Relaxed crystal structures

K3Bi2(PO4)3 (C2/c), relaxed in r2SCAN:
{"group": "C2/c", "cell": {"a": 13.73, "b": 13.402, "c": 6.81, "beta": 114.71}, "sites": [["Bi", "8f", 0.262, 0.6446, 0.3311], ["K", "4e", 0, 0.2759, 0.25], ["K", "4b", 0, 0.5, 0], ["K", "4e", 0, 1.0166, 0.25], ["P", "4e", 0, 0.7567, 0.25], ["P", "8f", 0.241, 0.8933, 0.1374], ["O", "8f", 0.0661, 0.8277, 0.4419], ["O", "8f", 0.0702, 0.6902, 0.1789], ["O", "8f", 0.1734, 0.838, 0.9215], ["O", "8f", 0.3433, 0.9336, 0.1285], ["O", "8f", 0.2687, 0.8185, 0.3293], ["O", "8f", 0.1717, 0.9774, 0.1664]]}

Rb3Bi2(PO4)3 (C2/c), relaxed in r2SCAN:
{"group": "C2/c", "cell": {"a": 14.092, "b": 13.556, "c": 6.917, "beta": 114.81}, "sites": [["Bi", "8f", 0.265, 0.6483, 0.3328], ["Rb", "4e", 0, 0.2769, 0.25], ["Rb", "4b", 0, 0.5, 0], ["Rb", "4e", 0, 0.0195, 0.25], ["P", "4e", 0, 0.7572, 0.25], ["P", "8f", 0.2434, 0.8947, 0.1331], ["O", "8f", 0.0646, 0.827, 0.4421], ["O", "8f", 0.0729, 0.6927, 0.1906], ["O", "8f", 0.1759, 0.8399, 0.9202], ["O", "8f", 0.3423, 0.9317, 0.1185], ["O", "8f", 0.2689, 0.8209, 0.3221], ["O", "8f", 0.1784, 0.9799, 0.1627]]}

Cs3Bi2(PO4)3 (C2/c), relaxed in r2SCAN:
{"group": "C2/c", "cell": {"a": 14.871, "b": 13.858, "c": 7.201, "beta": 116.77}, "sites": [["Bi", "8f", 0.2711, 0.6558, 0.3322], ["Cs", "4e", 0, 0.2747, 0.25], ["Cs", "4b", 0, 0.5, 0], ["Cs", "4e", 0, 0.0164, 0.25], ["P", "4e", 0, 0.7559, 0.25], ["P", "8f", 0.2476, 0.8976, 0.1183], ["O", "8f", 0.0638, 0.8247, 0.441], ["O", "8f", 0.073, 0.6955, 0.2032], ["O", "8f", 0.1762, 0.8467, 0.9055], ["O", "8f", 0.3416, 0.9256, 0.0985], ["O", "8f", 0.2681, 0.8243, 0.2965], ["O", "8f", 0.1917, 0.9856, 0.1481]]}

Rb3Bi2V3O12 (C2/c), relaxed in r2SCAN:
{"group": "C2/c", "cell": {"a": 14.314, "b": 14.006, "c": 7.217, "beta": 113.13}, "sites": [["Bi", "8f", 0.2687, 0.6488, 0.3493], ["Rb", "4e", 0, 0.2743, 0.25], ["Rb", "4b", 0, 0.5, 0], ["Rb", "4e", 0, 0.0196, 0.25], ["V", "4e", 0, 0.7565, 0.25], ["V", "8f", 0.2418, 0.8891, 0.1355], ["O", "8f", 0.0709, 0.8299, 0.4544], ["O", "8f", 0.0756, 0.6861, 0.1807], ["O", "8f", 0.1788, 0.8363, 0.9009], ["O", "8f", 0.3507, 0.9334, 0.1419], ["O", "8f", 0.264, 0.8085, 0.3399], ["O", "8f", 0.1701, 0.9811, 0.1562]]}

Bi2(SO4)3 (R-3), relaxed in r2SCAN:
{"group": "R-3", "cell": {"a": 9.123, "c": 23.992}, "sites": [["Bi", "6c", 0, 0, 0.1496], ["Bi", "6c", 0, 0, 0.3584], ["S", "18f", 0.2776, -0.0065, 0.2489], ["O", "18f", 0.1306, -0.0905, 0.2103], ["O", "18f", 0.218, 0.006, 0.3051], ["O", "18f", 0.399, 0.164, 0.2287], ["O", "18f", 0.3591, -0.1116, 0.2516]]}

Rb3Bi2(PO4)3 (C2/c), relaxed in r2SCAN:
{"group": "C2/c", "cell": {"a": 16.673, "b": 9.685, "c": 9.789, "beta": 123.71}, "sites": [["Bi", "8f", 0.0899, 0.2641, 0.0322], ["Rb", "4d", 0.25, 0.25, 0.5], ["Rb", "8f", 0.8354, 0.0794, 0.7598], ["P", "4e", 0, 0.0726, 0.25], ["P", "8f", 0.3462, 0.0862, 0.2378], ["O", "8f", 0.065, 0.1656, 0.2208], ["O", "8f", 0.935, 0.981, 0.0983], ["O", "8f", 0.2581, 0.1544, 0.2228], ["O", "8f", 0.3392, 0.0977, 0.0749], ["O", "8f", 0.4382, 0.1606, 0.3765], ["O", "8f", 0.3488, 0.9308, 0.2792]]}

Rb3Bi2(PO4)3 (Ia-3d), relaxed in r2SCAN:
{"group": "Ia-3d", "cell": {"a": 13.347}, "sites": [["Bi", "16a", 0, 0, 0], ["Rb", "24c", 0.125, 0, 0.25], ["P", "24d", 0.375, 0, 0.25], ["O", "96h", 0.0568, 0.04, 0.6646]]}
